Relaxed point defects in ZnSe2Li2 (Pmm2)

Each is one defect in a periodic cell, named by the atoms that it adds and removes. Nearby atoms may have rearranged, and its site needn't be the most stable one. Unless it was free, the lattice is the bulk crystal's, which may come from another functional.

Li in place of one Se atom (Li97Se95Zn48, charge +3), loosely relaxed in r2SCAN+rVV10:
240
Lattice="8.2092 -8.2205 0 -8.2092 -8.2205 0 0 0 -34.5841" pbc="T T T"
Se -0.028 -10.275 -34.558
Se 4.108 -10.274 -34.557
Se -0.029 -6.174 -34.557
Se 4.109 -6.174 -34.555
Se 0.071 -14.496 -34.54
Se -4.204 -10.171 -34.535
Se -4.206 -6.276 -34.535
Se 0.07 -1.952 -34.54
Li -6.172 -8.212 -34.245
Zn -3.227 -8.224 -33.495
Zn 7.298 -8.225 -33.51
Zn 0.002 -12.299 -33.147
Zn 4.101 -12.298 -33.146
Zn 0.08 -8.226 -33.112
Zn 4.013 -8.225 -33.111
Zn 0.003 -4.146 -33.148
Zn 4.101 -4.146 -33.146
Se 2.053 -12.524 -31.752
Se -2.052 -12.331 -31.789
Se -2.051 -4.111 -31.79
Se 2.053 -3.929 -31.751
Se 2.049 -8.224 -31.681
Se -1.892 -8.221 -31.615
Se 5.993 -8.22 -31.618
Li -2.01 -14.343 -30.389
Li 2.059 -10.376 -30.424
Li -2.079 -10.318 -30.387
Li -2.079 -6.124 -30.387
Li 2.059 -6.072 -30.421
Li -2.01 -2.097 -30.392
Li -6.143 -10.186 -30.186
Li -6.145 -6.266 -30.18
Li -4.079 -12.333 -30.1
Li -0.011 -12.329 -30.102
Li -4.077 -4.109 -30.1
Li -0.009 -4.111 -30.1
Li 0.136 -8.22 -29.993
Li 3.975 -8.22 -29.995
Se 0.014 -14.319 -28.72
Se -4.091 -10.341 -28.719
Se 0.002 -10.301 -28.747
Se 4.133 -10.301 -28.748
Se -4.092 -6.097 -28.715
Se 0 -6.138 -28.746
Se 4.132 -6.14 -28.746
Se 0.017 -2.116 -28.725
Li 7.155 -8.218 -28.554
Li -3.028 -8.219 -28.53
Zn 2.072 -10.283 -27.301
Zn 2.069 -6.148 -27.299
Zn 2.063 -14.355 -27.222
Zn -2.086 -14.252 -27.228
Zn -1.982 -10.401 -27.227
Zn -1.984 -6.034 -27.225
Zn -2.084 -2.182 -27.23
Zn 2.067 -2.076 -27.228
Se -6.133 -8.218 -25.973
Se -2.047 -8.217 -26.036
Se 2.075 -8.217 -26.011
Se 6.197 -8.216 -26.036
Se 2.07 -12.303 -25.942
Se 2.07 -4.125 -25.944
Se -2.037 -12.326 -25.831
Se -2.035 -4.108 -25.832
Zn -8.181 -8.216 -24.576
Zn -4.079 -8.217 -24.577
Zn 0.042 -8.216 -24.607
Zn 4.11 -8.211 -24.606
Zn 0.065 -12.326 -24.502
Zn 4.073 -12.328 -24.498
Zn 0.066 -4.103 -24.502
Zn 4.071 -4.109 -24.497
Se 0.022 -10.243 -23.255
Se 4.133 -10.239 -23.253
Se 0.026 -6.188 -23.255
Se 0.03 -14.401 -23.244
Se -4.081 -10.251 -23.244
Se -4.075 -6.183 -23.244
Se 4.137 -6.189 -23.249
Se 0.028 -2.028 -23.245
Zn -2.02 -14.386 -21.854
Zn -6.131 -10.256 -21.851
Zn -2.024 -10.268 -21.854
Zn 2.077 -10.252 -21.857
Zn -6.125 -6.168 -21.854
Zn -2.019 -6.166 -21.854
Zn 2.083 -6.169 -21.857
Zn -2.024 -2.046 -21.855
Se -2.025 -12.327 -20.553
Se 2.082 -12.321 -20.555
Se -2.025 -4.106 -20.551
Se 2.083 -4.106 -20.553
Se -6.126 -8.211 -20.526
Se -2.024 -8.215 -20.535
Se 2.084 -8.21 -20.525
Se 6.186 -8.214 -20.537
Zn -4.075 -12.327 -19.165
Zn 0.03 -12.325 -19.167
Zn -4.076 -4.105 -19.165
Zn 0.03 -4.106 -19.166
Zn -8.18 -8.218 -19.148
Zn -4.07 -8.219 -19.146
Zn 0.029 -8.218 -19.148
Zn 4.14 -8.219 -19.146
Se 0.022 -14.376 -17.837
Se -4.079 -10.277 -17.835
Se 0.024 -10.276 -17.834
Se 4.13 -10.276 -17.835
Se -4.08 -6.156 -17.838
Se 0.023 -6.157 -17.836
Se 4.128 -6.157 -17.837
Se 0.023 -2.056 -17.835
Zn -2.028 -14.378 -16.483
Zn -6.131 -10.274 -16.486
Zn -2.026 -10.274 -16.484
Zn 2.078 -10.273 -16.485
Zn -6.132 -6.159 -16.485
Zn -2.028 -6.157 -16.483
Zn 2.077 -6.16 -16.484
Zn -2.027 -2.053 -16.484
Se -2.048 -12.326 -15.074
Se 2.057 -12.325 -15.075
Se -6.153 -8.216 -15.081
Se -2.048 -8.216 -15.08
Se 2.056 -8.216 -15.08
Se 6.161 -8.216 -15.081
Se -2.048 -4.105 -15.074
Se 2.057 -4.106 -15.075
Li 0.001 -16.437 -13.658
Li -4.104 -12.327 -13.653
Li 0.001 -12.326 -13.653
Li 4.105 -12.327 -13.653
Li -4.104 -8.217 -13.658
Li 0 -8.217 -13.657
Li 4.105 -8.217 -13.657
Li 0.001 -4.107 -13.653
Li 2.048 -14.383 -13.517
Li -2.056 -10.27 -13.516
Li 2.048 -10.27 -13.516
Li 6.152 -10.27 -13.516
Li -2.056 -6.162 -13.516
Li 2.048 -6.162 -13.516
Li 6.153 -6.162 -13.516
Li 2.048 -2.05 -13.517
Se -0.007 -14.384 -12.067
Se -4.112 -10.273 -12.067
Se -0.007 -10.273 -12.066
Se 4.097 -10.272 -12.066
Se -4.112 -6.165 -12.067
Se -0.007 -6.164 -12.066
Se 4.097 -6.165 -12.066
Se -0.007 -2.053 -12.067
Li 2.041 -14.386 -10.569
Li -0.014 -12.33 -10.594
Li 4.091 -12.33 -10.594
Li -2.063 -10.276 -10.567
Li 2.041 -10.275 -10.565
Li 6.145 -10.276 -10.567
Li -4.117 -8.22 -10.594
Li -0.013 -8.22 -10.591
Li 4.089 -8.22 -10.591
Li 8.194 -8.22 -10.594
Li -2.063 -6.166 -10.567
Li 2.041 -6.167 -10.565
Li 6.145 -6.166 -10.567
Li -0.014 -4.109 -10.594
Li 4.09 -4.109 -10.594
Li 2.041 -2.056 -10.568
Se -2.069 -12.332 -9.042
Se 2.036 -12.333 -9.042
Se -6.174 -8.222 -9.041
Se -2.068 -8.222 -9.04
Se 2.035 -8.222 -9.036
Se 6.138 -8.222 -9.04
Se -2.069 -4.112 -9.042
Se 2.035 -4.112 -9.042
Li 2.032 -14.387 -7.581
Li -0.02 -12.331 -7.579
Li 4.086 -12.332 -7.579
Li -2.069 -10.28 -7.575
Li 2.032 -10.28 -7.57
Li 6.131 -10.28 -7.575
Li -4.122 -8.224 -7.583
Li -0.019 -8.224 -7.571
Li 4.085 -8.224 -7.571
Li 8.188 -8.224 -7.583
Li -2.068 -6.167 -7.574
Li 2.031 -6.167 -7.569
Li 6.131 -6.167 -7.575
Li -0.019 -4.117 -7.578
Li 4.086 -4.117 -7.578
Li 2.031 -2.059 -7.58
Se -0.026 -14.384 -6.017
Se -4.121 -10.285 -6.017
Se -0.02 -10.283 -6.013
Se 4.082 -10.283 -6.013
Se -4.121 -6.164 -6.017
Se -0.019 -6.166 -6.012
Se 4.082 -6.166 -6.012
Se -0.026 -2.065 -6.018
Li 2.03 -14.369 -4.592
Li -0.029 -12.333 -4.57
Li 4.089 -12.333 -4.57
Li -2.066 -10.288 -4.55
Li 6.127 -10.288 -4.551
Li -4.099 -8.225 -4.617
Li -0.007 -8.226 -4.579
Li 4.068 -8.226 -4.58
Li 8.161 -8.225 -4.618
Li 6.127 -6.163 -4.55
Li -0.028 -4.117 -4.569
Li 4.088 -4.117 -4.569
Li 2.031 -2.083 -4.59
Li 2.03 -10.273 -4.547
Li -2.066 -6.164 -4.55
Li 2.03 -6.178 -4.545
Se -2.073 -12.335 -2.967
Se 2.032 -12.326 -2.982
Se -6.175 -8.225 -3.021
Se -2.049 -8.226 -3.002
Se 2.033 -8.225 -2.987
Se 6.116 -8.226 -3.003
Se -2.073 -4.116 -2.966
Se 2.032 -4.123 -2.98
Li -4.096 -8.229 -1.736
Li 8.166 -8.227 -1.739
Li 2.035 -14.371 -1.624
Li -0.024 -12.295 -1.596
Li 4.089 -12.295 -1.594
Li -0.004 -8.225 -1.601
Li 4.074 -8.225 -1.601
Li -0.023 -4.154 -1.594
Li 4.089 -4.154 -1.593
Li 2.036 -2.078 -1.617
Li -2.082 -10.277 -1.468
Li 6.152 -10.278 -1.473
Li -2.083 -6.175 -1.469
Li 6.153 -6.174 -1.473
Li 2.036 -10.264 -1.442
Li 2.036 -6.187 -1.442

Li in place of one Se atom (Li97Se95Zn48, charge -1), relaxed in r2SCAN+rVV10:
240
Lattice="8.2092 -8.2205 0 -8.2092 -8.2205 0 0 0 -34.5841" pbc="T T T"
Se -0.01 -14.367 -34.542
Se -4.096 -6.147 -34.541
Zn -4.041 -12.355 -33.2
Zn 0.009 -12.32 -33.185
Zn 4.094 -12.321 -33.186
Li -6.158 -9.921 -33.213
Zn -0.064 -4.134 -33.2
Zn 0.057 -8.225 -33.138
Zn 4.045 -8.226 -33.137
Zn 0.232 -16.188 -32.559
Zn -4.337 -7.972 -32.558
Se -2.042 -12.326 -31.751
Se -2.063 -4.106 -31.752
Se 2.052 -3.879 -31.765
Se 2.052 -12.439 -31.747
Se -1.863 -8.209 -31.712
Se 2.051 -8.187 -31.716
Se 5.967 -8.209 -31.713
Li -6.157 -6.671 -31.098
Li -1.954 -10.278 -30.451
Li 2.052 -10.309 -30.472
Li 6.057 -10.278 -30.451
Li -6.156 -9.816 -30.517
Li 2.052 -6.058 -30.474
Li -1.982 -6.146 -30.431
Li 6.086 -6.146 -30.431
Li 0.067 -12.396 -30.096
Li 4.038 -12.395 -30.096
Li -4.112 -12.25 -30.114
Li -3.783 -8.214 -30.051
Li 7.887 -8.214 -30.053
Li 0.007 -4.03 -30.113
Li 0.037 -8.2 -30.042
Li 4.066 -8.2 -30.043
Se -0.015 -14.415 -28.756
Se -4.105 -10.237 -28.75
Se -4.09 -6.194 -28.757
Se -0.001 -2.015 -28.751
Se 0.019 -10.308 -28.743
Se 4.084 -10.307 -28.743
Se 0.025 -6.101 -28.744
Se 4.08 -6.101 -28.745
Zn -2.043 -14.369 -27.368
Zn -6.158 -10.264 -27.355
Zn -2.047 -10.264 -27.361
Zn 6.151 -10.263 -27.361
Zn -6.157 -6.187 -27.413
Zn -2.062 -6.148 -27.368
Zn 2.052 -10.301 -27.334
Zn 2.052 -6.137 -27.339
Se 2.052 -12.362 -25.992
Se -2.054 -12.318 -25.987
Se -6.157 -8.213 -25.986
Se -2.034 -8.21 -25.995
Se 2.052 -8.218 -25.999
Se 6.138 -8.21 -25.994
Se -2.051 -4.097 -25.988
Se 2.051 -4.089 -25.969
Zn 0.002 -12.338 -24.653
Zn -4.093 -8.217 -24.659
Zn 8.197 -8.218 -24.659
Zn -4.107 -4.117 -24.654
Zn -4.1 -12.319 -24.639
Zn 0.01 -8.219 -24.647
Zn 4.093 -8.219 -24.646
Zn -0.007 -4.1 -24.637
Se -0.004 -14.389 -23.27
Se -4.1 -10.265 -23.265
Se 0.005 -10.279 -23.276
Se 4.099 -10.279 -23.276
Se -4.1 -6.168 -23.27
Se 0.004 -6.163 -23.27
Se 4.1 -6.162 -23.27
Se -0.005 -2.045 -23.265
Zn -6.157 -10.27 -21.922
Zn -2.043 -10.276 -21.921
Zn 2.052 -10.281 -21.919
Zn 6.148 -10.277 -21.921
Zn -6.157 -6.17 -21.925
Zn -2.047 -6.168 -21.92
Zn 2.052 -6.16 -21.918
Zn 6.153 -6.167 -21.92
Se -2.052 -12.332 -20.552
Se 2.053 -12.336 -20.552
Se -2.047 -8.222 -20.55
Se 2.053 -8.22 -20.554
Se 6.154 -8.222 -20.55
Se -2.051 -4.111 -20.552
Se 2.053 -4.106 -20.553
Se -6.156 -8.219 -20.549
Zn -4.104 -12.329 -19.205
Zn 0.001 -12.335 -19.205
Zn -4.101 -8.222 -19.202
Zn 0.005 -8.221 -19.201
Zn 4.101 -8.221 -19.201
Zn -4.104 -4.115 -19.206
Zn 0.001 -4.109 -19.205
Zn -0.003 -0.002 -19.202
Se -0.001 -14.387 -17.839
Se -4.102 -10.277 -17.839
Se 0.002 -10.279 -17.842
Se 4.105 -10.279 -17.842
Se -4.102 -6.166 -17.838
Se 0.002 -6.164 -17.841
Se 4.105 -6.164 -17.84
Se -0.001 -2.058 -17.839
Zn -2.049 -10.278 -16.496
Zn 2.054 -10.279 -16.496
Zn -6.156 -6.169 -16.496
Zn -2.05 -6.168 -16.496
Zn 2.054 -6.166 -16.496
Zn 6.157 -6.168 -16.496
Zn -2.053 -2.058 -16.496
Zn 2.053 -2.056 -16.496
Se -2.052 -12.332 -15.065
Se 2.053 -12.333 -15.065
Se -6.157 -8.222 -15.064
Se -2.052 -8.222 -15.065
Se 2.053 -8.222 -15.065
Se 6.157 -8.222 -15.065
Se -2.052 -4.112 -15.065
Se 2.053 -4.111 -15.065
Li 0 -12.332 -13.636
Li -4.104 -8.221 -13.636
Li 0.001 -8.221 -13.637
Li 4.104 -8.221 -13.637
Li -4.105 -4.111 -13.636
Li 0 -4.111 -13.636
Li 4.105 -4.11 -13.637
Li 0 -0.001 -13.636
Li -2.052 -10.277 -13.503
Li 2.052 -10.276 -13.503
Li -6.157 -6.167 -13.502
Li -2.053 -6.166 -13.502
Li 2.052 -6.166 -13.503
Li 6.157 -6.166 -13.503
Li -2.052 -2.056 -13.503
Li 2.052 -2.056 -13.502
Se 0 -14.386 -12.058
Se -4.105 -10.276 -12.058
Se 0 -10.277 -12.059
Se 4.105 -10.277 -12.059
Se -4.105 -6.166 -12.058
Se 0 -6.165 -12.059
Se 4.105 -6.165 -12.059
Se 0 -2.056 -12.058
Li 0.001 -12.331 -10.551
Li -4.106 -8.221 -10.552
Li -0.001 -8.221 -10.554
Li 4.105 -8.221 -10.554
Li -4.105 -4.11 -10.551
Li -0.001 -4.111 -10.552
Li 4.105 -4.111 -10.552
Li 0.001 -0.001 -10.552
Li -2.053 -10.277 -10.528
Li 2.052 -10.277 -10.528
Li -6.157 -6.166 -10.526
Li -2.053 -6.166 -10.528
Li 2.052 -6.166 -10.529
Li 6.157 -6.166 -10.528
Li -2.052 -2.056 -10.528
Li 2.052 -2.055 -10.527
Se -2.051 -12.332 -9.037
Se 2.052 -12.332 -9.034
Se -6.157 -8.221 -9.037
Se -2.055 -8.222 -9.041
Se 2.052 -8.223 -9.04
Se 6.159 -8.222 -9.041
Se -2.053 -4.111 -9.037
Se 2.052 -4.111 -9.037
Li -2.047 -14.39 -7.513
Li 0 -12.334 -7.51
Li -2.054 -10.275 -7.512
Li 2.052 -10.275 -7.511
Li -4.105 -8.221 -7.511
Li -0.003 -8.225 -7.52
Li 4.107 -8.225 -7.52
Li -6.157 -6.168 -7.506
Li -2.059 -6.169 -7.513
Li 2.052 -6.169 -7.517
Li -4.105 -4.114 -7.51
Li -0.002 -4.112 -7.515
Li 4.106 -4.112 -7.515
Li -2.051 -2.055 -7.512
Li 2.052 -2.055 -7.511
Li 0 -0.001 -7.511
Se 0.002 -14.393 -6.012
Se -4.103 -10.272 -6.017
Se -0.004 -10.276 -6.018
Se 4.108 -10.276 -6.018
Se -4.107 -6.173 -6.012
Se -0.008 -6.176 -6.027
Se 4.112 -6.176 -6.027
Se -0.002 -2.052 -6.017
Li -4.094 -12.34 -4.522
Li -0.002 -12.334 -4.502
Li -6.157 -10.271 -4.487
Li -2.057 -10.274 -4.466
Li 2.052 -10.279 -4.486
Li -8.203 -8.223 -4.468
Li -4.112 -8.223 -4.467
Li -0.014 -8.224 -4.496
Li 4.119 -8.224 -4.495
Li -6.157 -6.175 -4.46
Li -2.059 -6.175 -4.466
Li 2.052 -6.188 -4.513
Li 6.163 -6.175 -4.466
Li -4.103 -4.113 -4.502
Li -0.012 -4.119 -4.522
Li -2.049 -2.053 -4.465
Se 2.052 -4.144 -3.059
Se -2.053 -12.337 -3.005
Se 2.052 -12.332 -3.007
Se -6.157 -8.221 -2.964
Se -2.065 -8.223 -2.974
Se 2.052 -8.226 -3.009
Se 6.169 -8.223 -2.973
Se -2.053 -4.117 -3.005
Li 0.019 -4.125 -1.565
Li 4.086 -4.125 -1.565
Li 0.002 -12.35 -1.533
Li -0.003 -8.226 -1.539
Li 4.107 -8.227 -1.538
Li -4.108 -4.131 -1.533
Li 2.052 -2.121 -1.516
Li 0.005 -16.432 -1.414
Li -2.047 -14.383 -1.365
Li 2.052 -14.361 -1.353
Li -2.064 -10.288 -1.394
Li 2.052 -10.288 -1.423
Li -4.111 -8.211 -1.414
Li -2.059 -6.163 -1.364
Li 2.052 -6.167 -1.442
Li -2.041 -2.068 -1.394
Se -4.125 -10.33 -0.023
Se 0.012 -10.27 -0.003
Se 4.091 -10.271 -0.003
Se 0.032 -6.178 -0.002
Se 4.072 -6.178 -0.002
Se 0.02 -2.11 -0.024

Li in place of one Se atom (Li97Se95Zn48, charge -3), loosely relaxed in r2SCAN+rVV10:
240
Lattice="8.2092 -8.2205 0 -8.2092 -8.2205 0 0 0 -34.5841" pbc="T T T"
Zn 0.001 -12.368 -33.138
Zn -4.1 -8.25 -33.104
Zn 0.003 -8.252 -33.132
Zn 4.106 -8.25 -33.106
Zn -4.108 -4.141 -33.139
Zn 0.001 -4.143 -33.141
Zn 4.111 -4.143 -33.138
Zn 0.003 -0.031 -33.101
Se -2.042 -12.389 -31.777
Se 2.048 -12.39 -31.778
Se -2.038 -8.266 -31.76
Se 2.046 -8.264 -31.762
Se -2.048 -4.155 -31.784
Se 2.054 -4.155 -31.782
Se -6.148 -8.26 -31.746
Se 6.156 -8.258 -31.748
Li -2.016 -10.337 -30.365
Li 2.032 -10.336 -30.37
Li -2.043 -6.205 -30.368
Li 2.057 -6.204 -30.367
Li -2.057 -2.108 -30.374
Li 2.072 -2.11 -30.368
Li -6.161 -6.213 -30.325
Li 6.175 -6.211 -30.324
Li -4.108 -4.177 -30.105
Li 0.006 -4.159 -30.082
Li 4.122 -4.176 -30.103
Li 0.009 -12.387 -30.024
Li -4.074 -8.28 -30.003
Li 0.008 -8.268 -30.018
Li 4.092 -8.274 -30.01
Li 0.007 -0.045 -30.014
Se -4.035 -10.378 -28.809
Se 4.052 -10.373 -28.822
Se 0.009 -10.326 -28.759
Se -4.071 -6.196 -28.787
Se 0.007 -6.195 -28.774
Se 4.085 -6.194 -28.785
Se 0.006 -2.126 -28.791
Se 0.004 -14.433 -28.745
Zn -2.115 -2.154 -27.377
Zn 2.124 -2.157 -27.372
Zn -2.043 -6.225 -27.298
Zn 2.059 -6.221 -27.297
Zn -2.013 -10.442 -27.217
Zn 2.044 -10.436 -27.223
Zn -6.116 -6.159 -27.242
Zn 6.128 -6.165 -27.235
Se -6.045 -8.328 -26.121
Se 6.044 -8.334 -26.119
Se -2.025 -8.281 -26.005
Se 2.027 -8.278 -26.007
Se -2.043 -4.153 -26.006
Se 2.053 -4.154 -25.999
Se 1.957 -12.419 -25.861
Se -1.934 -12.431 -25.845
Zn 0.002 -16.062 -24.93
Zn -4.049 -12.366 -24.666
Zn 4.064 -12.357 -24.673
Zn 0 -8.261 -24.564
Zn -4.091 -8.209 -24.628
Zn 4.088 -8.211 -24.627
Zn 0.001 -4.067 -24.623
Zn -0.052 -13.975 -23.82
Se -0.002 -1.948 -23.367
Se -4.096 -10.277 -23.278
Se 0 -10.309 -23.315
Se 4.092 -10.276 -23.277
Se -4.042 -6.158 -23.28
Se 4.021 -6.163 -23.272
Se -0.01 -6.124 -23.298
Li 0.004 -15.853 -22.309
Zn -1.876 -13.978 -22.283
Zn 1.831 -13.921 -22.346
Zn -6.177 -10.214 -21.962
Zn -1.982 -10.18 -21.959
Zn 1.98 -10.175 -21.956
Zn 6.17 -10.22 -21.964
Zn -2.039 -6.109 -21.962
Zn 2.013 -6.099 -21.961
Se -6.186 -8.118 -20.628
Se 6.179 -8.127 -20.62
Se -2.048 -4.047 -20.556
Se 2.034 -4.043 -20.555
Se -2.096 -12.175 -20.494
Se 2.085 -12.17 -20.497
Se -2.06 -8.134 -20.532
Se 2.054 -8.128 -20.534
Zn 0.002 -16.411 -19.254
Zn -0.003 -12.233 -19.264
Zn -4.152 -8.142 -19.268
Zn 4.143 -8.143 -19.265
Zn -4.126 -12.22 -19.21
Zn 4.111 -12.216 -19.21
Zn -0.002 -8.172 -19.22
Zn -0.008 -4.049 -19.234
Se -0.005 -14.325 -17.865
Se -4.145 -10.168 -17.808
Se -0.009 -10.203 -17.799
Se 4.128 -10.169 -17.806
Se -4.118 -6.089 -17.843
Se -0.005 -6.101 -17.825
Se 4.107 -6.092 -17.842
Se -0.011 -1.999 -17.823
Zn -2.042 -14.324 -16.545
Zn 2.031 -14.32 -16.545
Zn -6.186 -10.198 -16.508
Zn -2.08 -10.205 -16.525
Zn 2.06 -10.211 -16.526
Zn 6.165 -10.195 -16.505
Zn -2.07 -6.11 -16.53
Zn 2.058 -6.117 -16.528
Se -2.057 -12.274 -15.052
Se 2.05 -12.274 -15.05
Se -2.06 -8.155 -15.038
Se 2.053 -8.159 -15.038
Se -6.173 -8.146 -15.036
Se 6.164 -8.146 -15.034
Se -2.057 -4.053 -15.047
Se 2.049 -4.055 -15.047
Li -4.108 -12.281 -13.668
Li -0.004 -12.279 -13.67
Li 4.101 -12.281 -13.667
Li -4.114 -8.164 -13.664
Li -0.004 -8.167 -13.664
Li 4.106 -8.164 -13.663
Li -0.003 -4.062 -13.666
Li -0.004 -16.381 -13.648
Li -2.054 -14.323 -13.537
Li 2.047 -14.323 -13.537
Li -6.161 -10.219 -13.545
Li -2.056 -10.222 -13.547
Li 2.05 -10.223 -13.546
Li 6.155 -10.219 -13.544
Li -2.056 -6.108 -13.539
Li 2.049 -6.109 -13.539
Se -4.107 -10.233 -12.052
Se -0.002 -10.233 -12.052
Se 4.102 -10.233 -12.052
Se -0.003 -14.338 -12.041
Se -4.108 -6.121 -12.046
Se -0.002 -6.122 -12.047
Se 4.102 -6.121 -12.046
Se -0.003 -2.013 -12.049
Li -0.002 -16.403 -10.58
Li -2.055 -14.353 -10.556
Li 2.05 -14.353 -10.556
Li -4.107 -12.292 -10.583
Li -0.002 -12.29 -10.58
Li 4.103 -12.292 -10.582
Li -6.159 -10.245 -10.561
Li -2.055 -10.244 -10.562
Li 2.05 -10.244 -10.562
Li 6.154 -10.244 -10.56
Li -4.107 -8.184 -10.583
Li -0.002 -8.184 -10.583
Li 4.103 -8.184 -10.583
Li -2.055 -6.134 -10.558
Li 2.05 -6.134 -10.558
Li -0.002 -4.073 -10.581
Se -2.054 -12.305 -9.036
Se 2.052 -12.305 -9.036
Se -6.158 -8.196 -9.037
Se -2.053 -8.197 -9.038
Se 2.051 -8.197 -9.038
Se 6.155 -8.196 -9.037
Se -2.054 -4.085 -9.037
Se 2.051 -4.085 -9.037
Li -0.001 -16.429 -7.537
Li -2.052 -14.368 -7.536
Li 2.053 -14.368 -7.536
Li -4.105 -12.319 -7.537
Li -0.001 -12.319 -7.537
Li 4.104 -12.319 -7.537
Li -6.157 -10.258 -7.536
Li -2.052 -10.258 -7.536
Li 2.052 -10.257 -7.536
Li 6.157 -10.258 -7.536
Li -4.105 -8.209 -7.537
Li -0.001 -8.209 -7.537
Li 4.104 -8.209 -7.537
Li -2.052 -6.147 -7.537
Li 2.053 -6.148 -7.537
Li -0.001 -4.098 -7.537
Se 0.001 -14.381 -6.022
Se -4.104 -10.271 -6.022
Se 0.001 -10.271 -6.021
Se 4.105 -10.271 -6.022
Se -4.103 -6.16 -6.022
Se 0.001 -6.16 -6.022
Se 4.105 -6.161 -6.022
Se 0.001 -2.05 -6.022
Li 0.002 -12.333 -4.513
Li -2.051 -10.285 -4.49
Li 2.054 -10.284 -4.49
Li -4.102 -8.222 -4.514
Li 0.002 -8.222 -4.515
Li 4.107 -8.223 -4.514
Li -6.155 -6.174 -4.49
Li -2.051 -6.173 -4.49
Li 2.054 -6.173 -4.49
Li 6.158 -6.174 -4.49
Li -4.102 -4.112 -4.513
Li 0.002 -4.112 -4.513
Li 4.107 -4.112 -4.513
Li -2.051 -2.063 -4.49
Li 2.054 -2.063 -4.49
Li 0.002 -0.002 -4.514
Se -2.05 -12.346 -3.007
Se 2.056 -12.345 -3.007
Se -6.154 -8.235 -3.009
Se -2.05 -8.235 -3.01
Se 2.056 -8.235 -3.01
Se 6.159 -8.235 -3.009
Se -2.05 -4.123 -3.007
Se 2.056 -4.123 -3.007
Li 0.004 -12.36 -1.531
Li -4.101 -8.247 -1.529
Li 0.003 -8.248 -1.535
Li 4.108 -8.247 -1.53
Li -4.101 -4.136 -1.529
Li 0.004 -4.133 -1.532
Li 4.108 -4.136 -1.529
Li 0.003 -0.027 -1.531
Li -2.049 -10.298 -1.405
Li 2.057 -10.298 -1.405
Li -6.152 -6.191 -1.405
Li -2.049 -6.189 -1.407
Li 2.057 -6.189 -1.407
Li 6.161 -6.192 -1.404
Li -2.049 -2.076 -1.402
Li 2.057 -2.076 -1.402
Se 0.005 -14.425 -0.013
Se -4.1 -10.3 -0.007
Se 0.004 -10.305 -0.015
Se 4.108 -10.3 -0.008
Se -4.1 -6.2 -0.01
Se 0.004 -6.196 -0.018
Se 4.108 -6.2 -0.011
Se 0.004 -2.078 -0.006
